Relaxed structures: Fm-3m Pt(111) on P63/mcm Nb5N6(0001)

13 cells of Pt(111) on 4 of Nb5N6(0001), with [13-4] along [11-20]; the film is strained by +3.6% and +3.6% in the plane and −4.2% along its normal. The learned potential PET-MAD placed the film on the substrate, for up to three pairs of terminations. DFT then relaxed up to 6 Å on each side of the interface, with the rest of the substrate held and the rest of the film rigid, and the same atoms of each slab alone.

The interface (N72Nb60Pt78), relaxed in r2SCAN+rVV10:
210
Lattice="10.3995 0 0 -5.1997 9.0062 0 0 0 43.2" pbc="T T F"
Nb 2.602 1.495 7.554
Nb 7.801 1.495 7.554
Nb 0.002 5.999 7.554
Nb 5.202 5.999 7.554
N 4.275 1.511 8.448
N 9.475 1.511 8.448
N 1.756 2.943 8.444
N 6.956 2.943 8.444
N 1.676 6.014 8.448
N 6.875 6.014 8.448
N -0.843 7.446 8.444
N 4.356 7.446 8.444
N 1.774 0.042 8.451
N 6.974 0.042 8.451
N -0.826 4.545 8.451
N 4.374 4.545 8.451
Nb 0.817 1.484 9.799
Nb 6.017 1.484 9.799
Nb -1.718 3.052 9.8
Nb 3.482 3.052 9.8
Nb 0.909 4.462 9.799
Nb 6.108 4.462 9.799
Nb -1.783 5.987 9.799
Nb 3.417 5.987 9.799
Nb -4.318 7.555 9.8
Nb 0.882 7.555 9.8
Nb -1.691 8.965 9.799
Nb 3.509 8.965 9.799
N 1.768 0.008 11.115
N 6.968 0.008 11.115
N 4.308 1.524 11.112
N 9.508 1.524 11.112
N 1.727 2.965 11.113
N 6.927 2.965 11.113
N -0.832 4.511 11.115
N 4.368 4.511 11.115
N 1.708 6.027 11.112
N 6.908 6.027 11.112
N -0.872 7.468 11.113
N 4.327 7.468 11.113
Nb 2.603 1.497 12.391
Nb 7.803 1.497 12.391
Nb 0 2.998 12.386
Nb 5.2 2.998 12.386
Nb 0.004 6 12.391
Nb 5.203 6 12.391
Nb -2.6 7.502 12.386
Nb 2.6 7.502 12.386
N 3.43 0 13.662
N 8.63 0 13.662
N 0.885 1.532 13.662
N 6.084 1.532 13.662
N -1.715 2.971 13.662
N 3.485 2.971 13.662
N 0.83 4.503 13.662
N 6.03 4.503 13.662
N -1.715 6.035 13.662
N 3.485 6.035 13.662
N -4.315 7.474 13.662
N 0.885 7.474 13.662
Nb 1.687 0 14.992
Nb 6.886 0 14.992
Nb -0.843 1.461 14.992
Nb 4.356 1.461 14.992
Nb 1.756 3.042 14.992
Nb 6.956 3.042 14.992
Nb -0.913 4.503 14.992
Nb 4.287 4.503 14.992
Nb -3.443 5.964 14.992
Nb 1.756 5.964 14.992
Nb -0.843 7.545 14.992
Nb 4.356 7.545 14.992
N 3.43 0 16.322
N 8.63 0 16.322
N 0.885 1.532 16.322
N 6.084 1.532 16.322
N -1.715 2.971 16.322
N 3.485 2.971 16.322
N 0.83 4.503 16.322
N 6.03 4.503 16.322
N -1.715 6.035 16.322
N 3.485 6.035 16.322
N -4.315 7.474 16.322
N 0.885 7.474 16.322
Nb 0 3.006 17.571
Nb 5.204 3.002 17.571
Nb -2.6 7.504 17.571
Nb 2.602 7.506 17.575
Nb 2.599 1.504 17.66
Nb 7.802 1.504 17.666
Nb -0.001 6.01 17.665
Nb 5.198 6.005 17.665
N 1.752 0.004 18.812
N 6.953 0.006 18.817
N 4.323 1.517 18.81
N 9.519 1.517 18.815
N 1.726 2.99 18.81
N 6.927 2.986 18.813
N -0.847 4.509 18.815
N 4.353 4.51 18.816
N 1.72 6.02 18.815
N 6.92 6.02 18.813
N -0.873 7.49 18.814
N 4.328 7.489 18.815
Nb 0.802 1.484 20.147
Nb 3.481 3.069 20.145
Nb -1.685 8.962 20.146
Nb 6.013 1.484 20.163
Nb -1.722 3.066 20.162
Nb 0.909 4.469 20.162
Nb 6.115 4.462 20.163
Nb -1.795 5.985 20.163
Nb 3.405 5.986 20.159
Nb -4.324 7.561 20.16
Nb 0.877 7.569 20.156
Nb 3.514 8.965 20.158
N 1.784 0.062 21.429
N 6.994 0.071 21.433
N 4.257 1.518 21.428
N 9.456 1.518 21.441
N 1.757 2.933 21.429
N 6.968 2.916 21.43
N -0.809 4.581 21.428
N 4.386 4.566 21.441
N 1.641 6.025 21.433
N 6.841 6.02 21.427
N -0.843 7.433 21.44
N 4.363 7.42 21.434
Nb 2.6 1.505 22.474
Nb 5.175 5.99 22.55
Nb 7.83 1.488 22.552
Nb -0.004 6.041 22.551
Pt 8.23 0.045 24.731
Pt 5.425 0.822 24.71
Pt -0.246 2.154 24.703
Pt 7.409 2.905 24.731
Pt 4.616 3.603 24.712
Pt 1.77 4.244 24.709
Pt -1.016 4.927 24.725
Pt 6.626 5.618 24.725
Pt 3.756 6.338 24.737
Pt 1.042 7.067 24.737
Pt -1.745 7.662 24.698
Pt -4.566 8.371 24.715
Pt 2.607 1.482 24.906
Pt 9.816 0.542 26.942
Pt 3.377 4.708 26.944
Pt -0.197 8.196 26.943
Pt 7.007 1.251 26.956
Pt 4.244 1.965 26.979
Pt 1.347 2.662 26.975
Pt -1.409 3.308 26.971
Pt 6.176 4.034 26.968
Pt 0.591 5.411 26.957
Pt -2.184 6.106 26.965
Pt 5.393 6.782 26.963
Pt 2.594 7.488 27.016
Pt -3.003 8.814 26.971
Pt 3.787 0.336 29.114
Pt 0.997 1.028 29.117
Pt 8.595 1.697 29.121
Pt 5.805 2.419 29.136
Pt 2.989 3.097 29.114
Pt 0.179 3.806 29.135
Pt 7.789 4.491 29.109
Pt 4.973 5.189 29.124
Pt 2.188 5.856 29.127
Pt -0.593 6.578 29.12
Pt -3.407 7.247 29.135
Pt 4.211 7.96 29.128
Pt 1.375 8.662 29.13
Pt 8.187 0.107 31.259
Pt 5.387 0.8 31.259
Pt 2.587 1.493 31.259
Pt -0.213 2.186 31.259
Pt 7.387 2.878 31.259
Pt 4.587 3.571 31.259
Pt 1.787 4.264 31.259
Pt -1.013 4.957 31.259
Pt 6.587 5.649 31.259
Pt 3.787 6.342 31.259
Pt 0.987 7.035 31.259
Pt -1.813 7.728 31.259
Pt -4.613 8.421 31.259
Pt 9.787 0.568 33.41
Pt 6.988 1.26 33.41
Pt 4.188 1.953 33.41
Pt 1.388 2.646 33.41
Pt -1.412 3.339 33.41
Pt 6.188 4.032 33.41
Pt 3.388 4.724 33.41
Pt 0.588 5.417 33.41
Pt -2.212 6.11 33.41
Pt 5.388 6.803 33.41
Pt 2.588 7.495 33.41
Pt -0.212 8.188 33.41
Pt -3.012 8.881 33.41
Pt 3.789 0.334 35.596
Pt 0.989 1.027 35.596
Pt 8.588 1.72 35.596
Pt 5.789 2.412 35.596
Pt 2.989 3.105 35.596
Pt 0.189 3.798 35.596
Pt 7.788 4.491 35.596
Pt 4.989 5.184 35.596
Pt 2.189 5.876 35.596
Pt -0.611 6.569 35.596
Pt -3.411 7.262 35.596
Pt 4.189 7.955 35.596
Pt 1.389 8.647 35.596

The strained slab of Fm-3m Pt(111) alone (Pt78), relaxed in r2SCAN+rVV10:
78
Lattice="10.3995 0 0 -5.1997 9.0062 0 0 0 24" pbc="T T F"
Pt 8.211 0.079 6.61
Pt 5.412 0.772 6.61
Pt 2.612 1.465 6.61
Pt -0.188 2.157 6.61
Pt 7.411 2.85 6.61
Pt 4.612 3.543 6.61
Pt 1.812 4.236 6.61
Pt -0.988 4.928 6.61
Pt 6.611 5.621 6.61
Pt 3.811 6.314 6.61
Pt 1.012 7.007 6.61
Pt -1.788 7.7 6.61
Pt -4.588 8.392 6.61
Pt 9.797 0.545 8.8
Pt 6.997 1.237 8.8
Pt 4.197 1.93 8.8
Pt 1.398 2.623 8.8
Pt -1.402 3.316 8.8
Pt 6.197 4.008 8.8
Pt 3.398 4.701 8.8
Pt 0.598 5.394 8.8
Pt -2.202 6.087 8.8
Pt 5.397 6.78 8.8
Pt 2.598 7.472 8.8
Pt -0.202 8.165 8.8
Pt -3.002 8.858 8.8
Pt 3.796 0.321 10.937
Pt 0.996 1.014 10.937
Pt 8.595 1.706 10.937
Pt 5.795 2.399 10.937
Pt 2.996 3.092 10.937
Pt 0.196 3.785 10.937
Pt 7.795 4.478 10.937
Pt 4.995 5.17 10.937
Pt 2.195 5.863 10.937
Pt -0.604 6.556 10.937
Pt -3.404 7.249 10.937
Pt 4.195 7.941 10.937
Pt 1.396 8.634 10.937
Pt 8.193 0.092 13.078
Pt 5.393 0.785 13.078
Pt 2.593 1.478 13.078
Pt -0.207 2.171 13.078
Pt 7.393 2.864 13.078
Pt 4.593 3.556 13.078
Pt 1.793 4.249 13.078
Pt -1.007 4.942 13.078
Pt 6.593 5.635 13.078
Pt 3.793 6.327 13.078
Pt 0.993 7.02 13.078
Pt -1.807 7.713 13.078
Pt -4.607 8.406 13.078
Pt 9.793 0.553 15.229
Pt 6.994 1.246 15.229
Pt 4.194 1.938 15.229
Pt 1.394 2.631 15.229
Pt -1.406 3.324 15.229
Pt 6.194 4.017 15.229
Pt 3.394 4.71 15.229
Pt 0.594 5.402 15.229
Pt -2.206 6.095 15.229
Pt 5.394 6.788 15.229
Pt 2.594 7.481 15.229
Pt -0.206 8.174 15.229
Pt -3.006 8.866 15.229
Pt 3.795 0.319 17.416
Pt 0.995 1.012 17.416
Pt 8.594 1.705 17.416
Pt 5.795 2.398 17.416
Pt 2.995 3.09 17.416
Pt 0.195 3.783 17.416
Pt 7.795 4.476 17.416
Pt 4.995 5.169 17.416
Pt 2.195 5.861 17.416
Pt -0.605 6.554 17.416
Pt -3.405 7.247 17.416
Pt 4.195 7.94 17.416
Pt 1.395 8.633 17.416
